Relaxed structures: amorphous Si71B23Al6 oxide

A learned potential made each cell by melting and quenching, and DFT then relaxed it at 0 K.

A cell of the glass, with its volume free (Al2B8O65Si25), relaxed in r2SCAN+rVV10:
100
Lattice="11.4679 0 0 0 11.4679 0 0 0 11.4679" pbc="T T T"
O 8.043 4.098 0.039
Si 3.235 0.897 0.068
Si 0.591 7.346 0.11
O 0 3.678 0.258
O 6.883 10.004 0.258
B 10.98 4.95 0.378
O 3.401 2.432 0.516
O 2.145 7.121 0.494
O 5.549 3.869 0.607
O 9.027 9.136 0.666
Si 3.965 3.914 0.891
O 11.267 10.542 0.869
B 10.979 2.641 1.016
O 0.349 1.596 1.172
O 9.964 5.243 1.247
O 2.387 11.437 1.184
Si 8.88 4.043 1.408
O 11.286 7.96 1.385
O 9.706 2.638 1.522
Si 10.391 9.303 1.482
Si 0.718 0.139 1.646
O 3.701 4.297 2.454
O 7.905 4.25 2.674
B 7.244 5.387 3.041
O 10.213 9.668 3.04
Al 2.787 11.235 2.998
O 3.746 1.172 3.138
O 5.914 5.431 3.239
O 7.945 6.551 3.237
O 1.047 11.344 3.188
O 11.386 3.857 3.608
Si 4.664 4.554 3.738
O 3.437 9.819 3.752
O 5.212 3.116 4.252
O 8.073 9.025 4.268
Si 4.455 1.722 4.447
Si 9.468 9.842 4.441
B 10.625 3.937 4.561
Si 7.892 7.448 4.565
O 9.124 11.372 4.812
O 5.487 0.545 4.929
O 3.976 5.356 4.959
O 6.456 7.369 5.311
Si 3.22 9.541 5.296
O 9.084 6.928 5.53
O 9.818 4.045 5.568
O 2.347 8.241 5.611
O 3.36 1.881 5.66
O 10.257 9.227 5.726
O 8.142 2.044 5.948
O 4.947 9.586 5.972
O 2.605 10.82 6.057
Si 8.522 0.498 6.187
Si 5.633 11.189 6.293
Si 10.038 7.806 6.509
Si 5.747 8.139 6.524
Si 8.723 3.416 6.622
Si 3.951 5.721 6.552
O 0.038 7.138 6.616
O 7.184 11.119 6.634
Si 3.103 0.741 6.764
Si 1.626 7.353 6.808
O 7.576 4.439 6.91
O 2.359 5.916 6.889
O 4.486 7.26 6.901
O 4.581 0.307 7.387
O 9.587 0.401 7.409
O 4.856 4.799 7.453
O 6.747 8.675 7.646
O 1.986 1.219 7.785
O 9.58 2.967 7.94
O 9.272 7.944 7.93
Al 6.459 4.891 8.178
O 1.861 8.204 8.15
Si 9.79 1.503 8.601
Si 7.791 7.846 8.656
O 7.14 6.405 8.753
O 0.924 10.535 8.931
Si 1.21 0.649 9.087
O 11.262 1.39 9.251
Si 1.468 9.104 9.414
O 6.371 3.773 9.486
O 6.676 11.443 9.623
O 8.693 1.26 9.751
O 5.127 9.262 10
B 7.408 1.03 10.136
O 7.959 8.607 10.079
O 2.231 0.901 10.291
O 0.38 8.368 10.336
B 3.994 8.561 10.297
O 2.829 9.283 10.268
O 4.071 7.221 10.602
Si 5.768 10.589 10.674
Si 6.669 3.421 10.992
O 6.832 1.796 11.104
O 0.045 5.925 11.075
O 4.599 0.049 11.337
B 3.179 6.46 11.343
B 7.952 9.233 11.296
O 3.329 5.11 11.463

A cell of the glass, with its volume free (Al2B8O65Si25), relaxed in r2SCAN+rVV10:
100
Lattice="11.4861 0 0 0 11.4861 0 0 0 11.4861" pbc="T T T"
O 6.67 7.376 0.399
O 9.876 3.694 0.464
B 5.42 7.856 0.636
O 1.588 4.295 0.66
O 11.017 5.954 0.851
Si 8.964 2.463 0.957
O 10.678 10.027 1.049
O 9.106 7.861 1.204
Si 0.628 10.723 1.323
O 9.939 1.354 1.633
Si 0.883 5.476 1.565
O 1.722 6.848 1.768
O 7.806 3.028 1.911
O 4.863 7.759 1.87
O 1.644 9.571 1.857
Si 9.934 8.948 2.019
O 0.499 0.456 2.405
B 11.053 1.462 2.42
Si 1.264 8.176 2.614
O 11.136 8.208 2.846
B 6.973 2.585 2.899
B 5.216 4.443 3.039
O 0.594 4.788 2.988
O 5.962 5.584 3.002
O 8.874 9.709 2.951
O 5.777 3.211 3.089
O 3.834 4.514 3.115
O 11.224 2.596 3.157
Si 5.57 7.154 3.213
B 0.697 3.507 3.476
O 6.935 7.941 3.502
O 7.313 1.508 3.645
O 6.552 10.509 3.945
O 1.99 8.089 4.04
Si 7.661 9.309 3.964
O 1.756 3.212 4.272
O 4.497 7.327 4.41
Si 3.033 4.203 4.503
Si 6.607 0.474 4.694
Si 2.978 7.207 4.945
O 5.101 0.986 5.028
O 2.552 5.644 5.067
O 8.326 9.14 5.405
O 4.043 3.453 5.495
O 9.755 5.977 5.683
O 7.527 0.323 6.01
Si 4.42 1.992 6.111
O 7.864 3.601 6.25
O 11.26 8.334 6.204
O 7.372 6.086 6.447
Si 8.626 5.051 6.465
O 2.831 7.813 6.453
Al 8.311 10.386 6.583
O 1.362 10.581 6.597
O 3.104 1.361 6.745
Si 10.451 7.025 6.766
O 10.148 10.803 6.829
Si 0.068 9.726 6.928
O 5.598 2.318 7.18
O 4.9 6.473 7.235
Si 6.911 3.144 7.549
Al 2.008 0.393 7.593
O 0.063 6.115 7.555
Si 6.368 6.061 7.711
Si 3.517 7.139 7.729
O 9.38 7.588 7.838
O 9.405 4.718 7.874
O 0.354 3.487 8.114
O 7.782 9.664 8.052
O 0.216 1.035 8.264
O 6.429 4.538 8.284
Si 10.963 4.835 8.367
O 2.694 5.897 8.406
Si 10.58 11.286 8.41
O 7.744 2.239 8.591
O 11.385 9.876 8.602
Si 8.139 8.248 8.675
O 6.899 7.174 8.751
O 3.764 8.218 8.927
B 0.018 2.407 8.951
O 2.582 0.266 9.238
O 9.306 0.184 9.265
O 10.222 2.512 9.509
Si 8.832 1.72 9.63
B 3.191 5.482 9.603
O 3.015 4.18 9.971
O 10.969 5.129 9.953
B 4.115 7.695 10.146
O 1.058 2.318 10.156
O 8.551 8.402 10.234
O 3.893 6.336 10.422
Si 2.028 0.905 10.564
Si 2.172 3.336 11.012
O 8.281 1.779 11.136
O 8.666 5.882 11.076
O 4.706 8.44 11.097
Si 10.081 5.149 11.303
O 1.176 11.353 11.423
O 2.926 1.951 11.478
Si 8.213 7.398 11.453

A cell of the glass, with its volume free (Al2B8O65Si25), relaxed in r2SCAN+rVV10:
100
Lattice="11.1828 0 0 0 11.1828 0 0 0 11.1828" pbc="T T T"
O 10.339 4.927 0.04
O 1.509 5.87 0.097
O 3.727 3.405 0.217
O 0.757 8.602 0.259
O 0.635 0.213 0.5
O 5.75 4.588 0.536
Si 8.275 10.091 0.508
O 10.206 1.939 0.965
O 1.317 3.511 1.106
O 7.831 3.112 1.18
O 9.658 9.507 1.173
O 8.028 5.739 1.293
B 11.136 1.025 1.425
Si 9.628 5.488 1.392
Si 7.011 4.471 1.522
Si 2.866 3.369 1.592
Si 10.786 8.46 1.584
O 7.347 10.772 1.598
O 10.342 6.93 1.724
Si 9.196 2.746 1.99
O 3.174 1.944 2.301
O 9.83 4.234 2.414
O 5.613 0.912 2.468
O 3.224 4.611 2.549
B 6.636 0.024 2.689
O 0.196 0.839 2.715
O 0.43 9.002 2.833
O 6.543 4.393 3.064
Si 4.232 1.192 3.281
O 8.874 1.848 3.266
O 3.731 10.951 3.849
O 6.898 10.643 3.903
Al 10.211 1.025 4.012
Si 3.293 5.415 3.956
O 4.812 6.028 4.118
O 2.194 6.555 4.08
Si 0.156 9.787 4.239
Si 6.125 5.131 4.442
O 9.932 10.498 4.395
O 4.444 2.112 4.569
O 1.321 10.754 4.724
O 7.388 5.969 4.988
Si 2.866 10.502 5.146
O 3.13 4.317 5.161
B 7.127 10.879 5.221
O 10.754 1.954 5.346
O 9.535 4.355 5.282
O 9.777 6.909 5.31
O 0.286 8.486 5.312
Al 1.962 7.621 5.404
O 3.047 8.954 5.457
Si 4.28 3.284 5.646
O 5.718 4.05 5.595
Si 8.791 5.697 5.736
O 6.989 0.934 5.768
B 10.262 8.004 5.9
O 7.475 9.808 6.011
Si 9.934 3.042 6.147
O 3.13 0.253 6.44
O 8.523 2.48 6.697
B 7.376 1.786 6.761
O 1.701 6.879 6.926
O 9.703 8.693 6.905
O 3.882 2.688 7.096
O 8.626 5.708 7.34
Si 8.377 9.542 7.308
O 10.788 3.516 7.447
Si 3.054 1.382 7.588
O 6.549 2.024 7.839
O 1.541 1.787 7.971
O 8.898 10.942 7.955
B 2.162 7.28 8.099
O 6.275 4.802 8.295
O 3.493 7.591 8.325
O 7.522 8.721 8.396
Si 0.312 2.634 8.587
Si 7.83 5.263 8.662
O 3.707 0.719 8.921
Si 6.592 3.27 8.874
O 10.423 1.562 9.192
O 1.273 7.417 9.175
Si 9.691 0.142 9.313
O 8.131 3.771 9.312
O 4.492 9.763 9.543
B 3.498 10.69 9.472
O 10.827 10.153 9.559
O 0.873 3.665 9.709
O 8.02 6.488 9.703
Si 7.219 7.894 9.747
Si 4.24 8.156 9.65
O 5.666 7.48 9.84
O 2.252 10.287 9.942
O 5.56 2.893 10.046
O 8.672 0.008 10.568
Si 0.83 10.238 10.632
Si 1.738 7.334 10.708
O 3.261 7.801 10.922
O 7.596 8.788 11.027
B 5.02 3.628 11.058
Si 0.699 4.439 11.103

A cell of the glass, with its volume free (Al2B8O65Si25), relaxed in r2SCAN+rVV10:
100
Lattice="11.0964 0 0 0 11.0964 0 0 0 11.0964" pbc="T T T"
Si 9.082 8.611 0.225
O 6.017 6.991 0.348
Si 0.78 0.802 0.426
B 3.416 1.407 0.367
O 6.554 3.612 0.417
Al 4.893 3.898 0.641
Si 4.556 6.361 0.582
O 3.915 2.541 0.785
O 3.521 7.52 0.892
O 10.057 7.521 0.938
Si 0.296 6.616 1.121
O 2.297 0.899 1.154
O 8.162 9.412 1.286
O 10.852 0.523 1.617
O 10.983 5.171 1.718
O 4.654 5.269 1.978
O 1.312 7.309 2.182
O 9.856 2.904 2.32
Si 2.814 7.929 2.31
O 8.391 0.733 2.379
O 2.792 9.491 2.485
Si 9.858 1.339 2.638
Si 7.965 10.28 2.636
Al 2.774 0.075 2.812
Si 10.029 4.431 2.769
O 8.644 5.263 2.904
O 4.301 0.757 3.194
O 6.452 10.348 3.17
O 3.752 7.168 3.449
Si 4.71 5.864 3.564
O 8.954 9.627 3.722
O 6.298 6.102 3.815
O 1.554 0.518 3.889
Si 5.448 0.131 4.108
O 10.361 1.01 4.139
Si 7.603 5.181 4.143
B 0.366 0.167 4.35
O 7.28 3.594 4.305
O 10.681 4.405 4.256
O 2.04 3.161 4.62
O 4.224 4.89 4.746
O 6.213 1.282 4.985
O 0.145 10.06 4.979
Si 9.786 9.381 5.073
Si 0.827 4.126 5.202
O 9.884 7.765 5.231
O 4.733 10.164 5.155
O 8.256 5.692 5.531
Si 6.829 2.664 5.563
O 1.419 5.546 5.74
O 6.703 9.004 5.725
B 5.341 9.143 5.822
Si 2.181 2.555 6.173
Si 4.447 4.467 6.321
Si 9.187 6.756 6.298
O 5.811 3.604 6.405
O 9.001 9.946 6.394
O 2.399 1.017 6.519
O 0.677 3.156 6.546
O 8.067 2.325 6.561
O 4.64 8.287 6.608
O 3.325 3.452 6.877
O 1.367 7.854 6.906
Si 7.739 9.104 6.968
O 10.375 6.056 7.132
Si 0.888 6.315 7.06
O 4.438 5.783 7.248
O 8.271 7.614 7.33
B 2.982 0.193 7.443
O 2.357 10.138 7.736
Si 4.594 7.267 7.873
O 4.166 0.542 8.05
Si 8.349 2.155 8.147
Si 2.003 8.645 8.176
O 6.911 9.754 8.194
O 1.489 5.868 8.496
O 8.076 0.625 8.594
O 9.877 2.468 8.597
O 3.328 7.856 8.719
O 5.887 7.255 8.837
B 6.968 10.975 8.796
O 7.326 3.095 8.981
B 4.618 0.501 9.34
O 0.784 8.72 9.258
O 5.935 0.302 9.6
O 0.154 4.448 9.735
B 0.9 5.564 9.693
O 7.577 5.476 9.912
Si 10.423 3.124 9.98
Si 6.889 6.918 10.062
B 0.233 9.665 10.058
O 8.081 7.979 10.233
O 3.728 0.679 10.371
Si 7.607 3.919 10.358
O 10.041 9.62 10.497
O 1.007 10.71 10.47
O 0.373 2.139 10.745
O 4.257 5.157 10.673
O 1.039 6.37 10.793
O 9.105 3.498 10.851

A cell of the glass, with its volume free (Al2B8O63Si24), relaxed in r2SCAN+rVV10:
97
Lattice="11.1673 0 0 0 11.1673 0 0 0 11.1673" pbc="T T T"
O 11.113 1.587 0.127
O 2.592 1.31 0.174
O 1.948 4.862 0.26
O 8.884 9.87 0.511
O 4.483 10.715 0.627
Si 1.171 0.665 0.67
Si 0.425 5.07 0.763
Si 5.881 9.979 0.886
Al 3.042 4.238 1.389
O 5.739 8.463 1.453
O 0.292 6.479 1.578
O 4.458 5.082 1.727
O 0.039 3.934 1.875
O 6.893 10.725 1.947
Si 8.293 9.879 2.037
O 1.191 0.481 2.256
B 6.66 7.811 2.256
O 7.897 8.356 2.499
O 2.241 3.359 2.616
B 0.894 3.443 2.83
O 6.318 6.633 2.838
Si 4.776 6.112 2.911
O 3.801 7.422 2.919
Si 0.109 6.792 3.135
O 9.38 10.427 3.08
O 11.07 8.381 3.288
O 2.693 9.77 3.397
Si 1.729 11.043 3.654
O 9.99 6.037 3.772
O 0.331 3.071 4.02
O 1.369 6.257 4.019
Si 3.528 8.55 4.043
Si 10.403 9.634 4.048
O 4.506 5.412 4.343
O 2.509 0.971 4.504
O 0.42 10.612 4.513
O 4.914 9.116 4.67
O 8.297 4.327 4.827
O 5.96 3.279 4.881
O 7.918 1.621 5.129
Si 9.548 5.266 5.104
B 2.067 6.593 5.16
O 2.7 7.81 5.24
B 0.338 3.366 5.349
Si 4.699 4.163 5.334
O 3.413 3.216 5.37
O 9.598 9.115 5.357
O 6.892 10.657 5.421
Si 7.434 3.125 5.531
Si 2.528 1.953 5.779
O 10.725 4.41 5.82
B 7.724 0.487 5.873
Si 5.831 9.546 5.932
O 9.092 6.615 6.104
O 1.077 2.587 6.205
O 2.095 5.724 6.206
O 6.594 8.176 6.436
Si 9.908 8.103 6.559
O 4.874 4.775 6.821
O 0.308 8.079 6.846
O 3.191 1.125 6.994
O 8.382 0.339 7.064
O 7.452 3.325 7.103
O 4.922 10.203 7.108
Si 7.662 7.261 7.212
O 2.338 9.878 7.368
Si 3.567 10.891 7.695
Si 2.144 5.845 7.835
O 8.847 8.252 7.775
B 4.3 4.205 7.931
Si 1.47 8.63 7.897
O 7.11 6.059 8.019
O 2.46 7.397 8.206
O 4.753 3.03 8.439
Al 7.724 4.439 8.419
O 9.408 4.7 8.443
O 0.693 5.546 8.422
O 3.207 4.814 8.477
Si 8.206 0.685 8.624
O 6.701 1.198 8.91
O 0.325 0.313 9.081
O 0.297 3.067 9.142
Si 10.807 4.569 9.145
O 9.27 1.749 9.234
O 0.64 9.116 9.185
O 3.731 11.161 9.29
O 8.594 10.485 9.415
Si 5.904 2.515 9.469
Si 10.827 1.694 9.677
O 6.883 3.731 9.777
B 0.632 10.332 9.795
O 6.704 9.897 10.648
B 8.069 10.057 10.58
Si 3.97 0.687 10.741
O 5.032 1.912 10.728
O 10.592 5.042 10.691
O 1.004 10.383 11.111

A cell of the glass, with its volume free (Al2B8O65Si25), relaxed in r2SCAN+rVV10:
100
Lattice="11.4487 0 0 0 11.4487 0 0 0 11.4487" pbc="T T T"
O 3.174 2.384 0.112
O 8.843 5.947 0.123
O 1.567 0.663 0.434
O 6.486 4.72 0.363
O 6.625 7.327 0.371
O 9.932 8.302 0.357
O 0.811 9.616 0.404
B 10.006 0.807 0.54
Si 5.515 8.397 0.495
B 2.067 1.893 0.721
Si 6.273 3.131 0.655
O 11.442 6.187 0.737
O 9.986 10.871 0.703
O 7.705 2.399 0.802
Si 7.414 5.937 0.815
Si 10.771 9.522 1.027
O 9.674 1.477 1.721
O 1.52 2.659 1.744
O 5.154 9.086 1.848
B 8.434 1.968 1.899
O 5.544 2.859 2.051
Al 0.028 6.036 2.427
O 7.442 6.004 2.41
O 10.967 9.192 2.62
Si 1.994 3.507 3.029
O 3.525 3.982 3
O 7.915 1.967 3.178
O 1.227 4.966 3.156
O 9.949 5.938 3.153
Si 4.925 3.328 3.45
O 8.521 8.153 3.427
Si 8.528 6.527 3.507
O 0.969 7.235 3.474
Si 5.027 9.513 3.474
O 4.716 11.086 3.529
O 8.436 10.843 3.653
Si 0.213 8.632 3.953
O 3.917 8.579 4.146
O 5.901 4.326 4.242
O 6.397 9.256 4.245
Si 8.111 0.85 4.347
B 1.603 6.038 4.305
Si 8.001 9.415 4.289
O 4.569 2.082 4.406
O 1.686 2.689 4.356
O 2.967 6.196 4.457
O 1.145 9.758 4.642
Si 5.088 0.621 4.804
O 7.926 5.988 4.91
O 6.672 0.674 5.076
Si 3.939 7.274 5.131
O 10.661 8.114 5.128
O 5.43 6.695 5.193
Si 6.436 5.445 5.27
O 9.216 1.217 5.443
O 0.854 5.701 5.425
Si 1.17 2.314 5.823
O 8.526 9.394 5.822
O 1.072 0.692 5.866
O 11.138 2.887 6.047
O 4.33 0.04 6.082
Si 0.986 10.557 6.072
Si 9.966 8.905 6.385
Si 9.79 2.187 6.628
O 3.539 7.673 6.64
B 0.628 6.1 6.694
O 11.014 10.099 6.724
O 8.712 3.397 6.785
O 6.536 4.867 6.774
O 2.217 2.885 6.935
O 2.253 10.148 6.99
O 10.938 5.645 7.302
O 1.401 6.964 7.444
Si 3.559 11.058 7.416
B 2.613 7.552 7.634
O 9.69 7.93 7.625
Si 7.787 4.353 7.668
O 10.067 1.406 7.984
O 3.017 0.823 8.292
O 8.558 5.599 8.34
Si 9.935 6.46 8.266
O 6.041 1.207 8.357
O 4.44 10.069 8.36
Si 2.404 2.315 8.465
B 6.533 2.279 8.67
O 7.127 3.438 8.87
O 2.91 7.987 8.914
O 1.011 2.324 9.226
O 3.593 3.079 9.314
Al 11.102 1.213 9.372
Si 3.69 9.257 9.528
O 0.461 11.117 9.64
O 10.525 6.678 9.744
O 2.84 10.231 10.459
B 4.026 2.688 10.552
O 4.833 8.692 10.59
O 5.379 2.632 10.847
O 10.228 1.447 10.856
Si 1.384 10.808 10.893
Si 10.229 6.778 11.317
